Relaxed structures from a DFT study of the Σ3 (552)/(112)[1-10] asymmetric tilt grain boundary in fcc Rh

They can include metastable forms and reference structures, such as a clean host or a free molecule. Learned potentials proposed many of the starting structures, and made any amorphous part.

One form of the boundary (Rh125), relaxed in r2SCAN:
125
Lattice="2.6874 0 0 0 19.7486 -0.0004 -1.3437 -6.2517 32.6203" pbc="T T T"
Rh 2.016 6.946 0.095
Rh 0.672 1.091 0.365
Rh 2.016 14.997 0.706
Rh 0.672 9.143 0.896
Rh 2.016 3.285 1.1
Rh 0.672 17.19 1.474
Rh 2.016 11.339 1.697
Rh 0.672 5.477 1.887
Rh 2.016 -0.375 2.206
Rh 0.672 13.537 2.494
Rh 2.016 7.672 2.686
Rh 0.672 1.829 2.919
Rh 2.016 15.739 3.31
Rh 0.672 9.876 3.487
Rh 2.016 4.008 3.68
Rh 0.672 17.907 4.086
Rh 2.016 12.098 4.291
Rh 0.672 6.19 4.468
Rh 2.016 0.332 4.723
Rh 0.672 14.327 5.109
Rh 2.016 8.384 5.262
Rh 0.672 2.503 5.483
Rh 2.016 16.617 6.035
Rh 0.672 10.587 6.056
Rh 2.016 4.673 6.257
Rh 0.672 0.087 6.939
Rh 2.016 12.789 6.851
Rh 0.672 6.85 7.045
Rh 0.672 15.002 7.667
Rh 2.016 2.327 7.761
Rh 2.016 9.037 7.835
Rh 0.672 17.602 8.343
Rh 0.672 4.538 8.551
Rh 0.672 11.221 8.623
Rh 2.016 0.091 9.239
Rh 2.016 6.757 9.348
Rh 2.016 13.405 9.407
Rh 0.672 2.322 10.07
Rh 0.672 8.96 10.141
Rh 0.672 15.559 10.178
Rh 2.016 -2.025 10.782
Rh 2.016 4.537 10.864
Rh 2.016 11.148 10.931
Rh 0.672 0.159 11.606
Rh 0.672 6.743 11.657
Rh 0.672 13.337 11.715
Rh 2.016 2.353 12.404
Rh 2.016 8.941 12.452
Rh 2.016 15.534 12.461
Rh 0.672 -2.02 13.158
Rh 0.672 4.549 13.194
Rh 0.672 11.137 13.242
Rh 2.016 0.163 13.941
Rh 2.016 6.747 13.984
Rh 2.016 13.331 14.028
Rh 0.672 2.358 14.733
Rh 0.672 8.942 14.778
Rh 0.672 15.528 14.777
Rh 2.016 -2.03 15.505
Rh 2.016 4.552 15.519
Rh 2.016 11.14 15.565
Rh 0.672 0.161 16.268
Rh 0.672 6.748 16.31
Rh 0.672 13.335 16.352
Rh -0.672 2.357 17.056
Rh -0.672 8.945 17.102
Rh -0.672 15.527 17.115
Rh 0.672 -2.032 17.843
Rh 0.672 4.554 17.842
Rh 0.672 11.138 17.888
Rh -0.672 0.166 18.592
Rh -0.672 6.749 18.636
Rh -0.672 13.333 18.679
Rh 0.672 2.359 19.379
Rh 0.672 8.947 19.426
Rh 0.672 15.517 19.463
Rh -0.672 -2.038 20.159
Rh -0.672 4.555 20.168
Rh -0.672 11.143 20.216
Rh 0.672 0.159 20.905
Rh 0.672 6.754 20.964
Rh 0.672 13.337 21.014
Rh -0.672 2.348 21.689
Rh -0.672 8.959 21.756
Rh -0.672 15.522 21.838
Rh 0.672 -2.063 22.442
Rh 0.672 4.537 22.479
Rh 0.672 11.175 22.551
Rh -0.672 0.091 23.213
Rh -0.672 6.739 23.273
Rh -0.672 13.405 23.381
Rh 0.672 2.275 23.997
Rh 0.672 8.958 24.07
Rh 0.672 -4.106 24.277
Rh -0.672 4.459 24.786
Rh -0.672 11.17 24.859
Rh 0.672 -1.506 24.953
Rh 0.672 6.647 25.575
Rh 0.672 13.409 25.681
Rh -0.672 0.707 25.769
Rh -0.672 8.823 26.363
Rh -0.672 -3.121 26.585
Rh 0.672 2.91 26.564
Rh 0.672 10.993 27.138
Rh -0.672 5.112 27.358
Rh 0.672 -0.83 27.511
Rh -0.672 13.165 27.898
Rh 0.672 7.306 28.152
Rh -0.672 1.398 28.329
Rh 0.672 -4.41 28.534
Rh -0.672 9.488 28.94
Rh 0.672 3.62 29.133
Rh -0.672 -2.243 29.31
Rh 0.672 11.667 29.702
Rh -0.672 5.824 29.935
Rh 0.672 -0.041 30.126
Rh -0.672 13.872 30.414
Rh 0.672 8.02 30.733
Rh -0.672 2.158 30.923
Rh 0.672 -3.693 31.146
Rh -0.672 10.212 31.52
Rh 0.672 4.354 31.724
Rh -0.672 -1.501 31.914
Rh 0.672 12.405 32.255
Rh -0.672 6.55 32.525

One form of the boundary (Rh127), relaxed in r2SCAN:
127
Lattice="2.6874 0 0 0 19.7486 -0.0002 -1.3437 0.9344 32.9277" pbc="T T T"
Rh 1.344 9.874 0
Rh 0 4.021 0.238
Rh 1.344 17.918 0.523
Rh 0 12.061 0.803
Rh 1.344 6.223 1
Rh 0 0.354 1.286
Rh 1.344 14.276 1.574
Rh 0 8.415 1.807
Rh 1.344 2.538 2.045
Rh 0 16.471 2.343
Rh 1.344 10.597 2.619
Rh 0 4.725 2.794
Rh 1.344 18.651 3.112
Rh 0 12.831 3.368
Rh 1.344 6.923 3.572
Rh 0 1.071 3.87
Rh 1.344 15.043 4.15
Rh 0 9.148 4.478
Rh 1.344 3.219 4.618
Rh 0 17.241 4.934
Rh 1.344 11.454 5.186
Rh 0 5.345 5.343
Rh 1.344 19.442 5.711
Rh 0 13.656 5.979
Rh 1.344 7.354 6.125
Rh 0 1.897 6.488
Rh 1.344 15.834 6.765
Rh 1.344 9.559 6.912
Rh 1.344 4.106 7.273
Rh 0 18.021 7.542
Rh 0 11.608 7.597
Rh 0 6.394 8.111
Rh 1.344 0.462 8.314
Rh 1.344 13.725 8.364
Rh 0 2.657 9.086
Rh 0 9.14 9.076
Rh 0 15.873 9.124
Rh 1.344 4.858 9.864
Rh 1.344 11.429 9.879
Rh 1.344 18.043 9.889
Rh 0 7.056 10.631
Rh 0 0.478 10.655
Rh 0 13.63 10.659
Rh 1.344 2.665 11.426
Rh 1.344 9.237 11.41
Rh 1.344 15.83 11.433
Rh 0 4.856 12.191
Rh 0 11.431 12.201
Rh 0 18.025 12.203
Rh 1.344 0.466 12.973
Rh 1.344 7.049 12.957
Rh 1.344 13.63 12.981
Rh 0 2.656 13.747
Rh 0 9.247 13.746
Rh 0 15.824 13.758
Rh 1.344 4.853 14.513
Rh 1.344 11.442 14.532
Rh 1.344 18.019 14.527
Rh 0 0.465 15.3
Rh 0 7.049 15.28
Rh 0 13.634 15.313
Rh 1.344 2.66 16.073
Rh 1.344 9.243 16.071
Rh 1.344 15.828 16.086
Rh 0 4.855 16.842
Rh 0 11.439 16.857
Rh 0 18.023 16.855
Rh 1.344 7.048 17.615
Rh 1.344 13.634 17.648
Rh 1.344 20.218 17.628
Rh 0 2.664 18.401
Rh 0 9.241 18.396
Rh 0 15.83 18.415
Rh 1.344 4.859 19.17
Rh 1.344 11.435 19.182
Rh 1.344 18.026 19.181
Rh 0 7.053 19.947
Rh 0 13.633 19.97
Rh 0 20.216 19.954
Rh 1.344 2.658 20.724
Rh 1.344 9.252 20.727
Rh 1.344 15.826 20.736
Rh 0 4.853 21.495
Rh 0 11.446 21.518
Rh 0 18.018 21.502
Rh 1.344 7.052 22.268
Rh 1.344 13.627 22.296
Rh 1.344 20.205 22.273
Rh 0 2.639 23.039
Rh 0 9.254 23.049
Rh 0 15.824 23.064
Rh 1.344 4.809 23.804
Rh 1.344 18.026 23.842
Rh 1.344 11.542 23.852
Rh 0 6.957 24.564
Rh 0 20.22 24.614
Rh 1.344 14.289 24.817
Rh 1.344 9.075 25.331
Rh 1.344 2.662 25.386
Rh 0 16.576 25.654
Rh 0 11.123 26.015
Rh 0 4.848 26.163
Rh 1.344 18.785 26.439
Rh 0 13.328 26.802
Rh 1.344 7.026 26.949
Rh 0 1.241 27.216
Rh 1.344 15.338 27.584
Rh 0 9.229 27.742
Rh 1.344 3.442 27.993
Rh 0 17.463 28.309
Rh 1.344 11.535 28.45
Rh 0 5.639 28.778
Rh 1.344 19.611 29.058
Rh 0 13.76 29.356
Rh 1.344 7.852 29.56
Rh 0 2.032 29.816
Rh 1.344 15.957 30.134
Rh 0 10.085 30.309
Rh 1.344 4.211 30.585
Rh 0 18.144 30.883
Rh 1.344 12.268 31.121
Rh 0 6.406 31.353
Rh 1.344 20.329 31.642
Rh 0 14.46 31.927
Rh 1.344 8.622 32.124
Rh 0 2.765 32.405
Rh 1.344 16.661 32.689
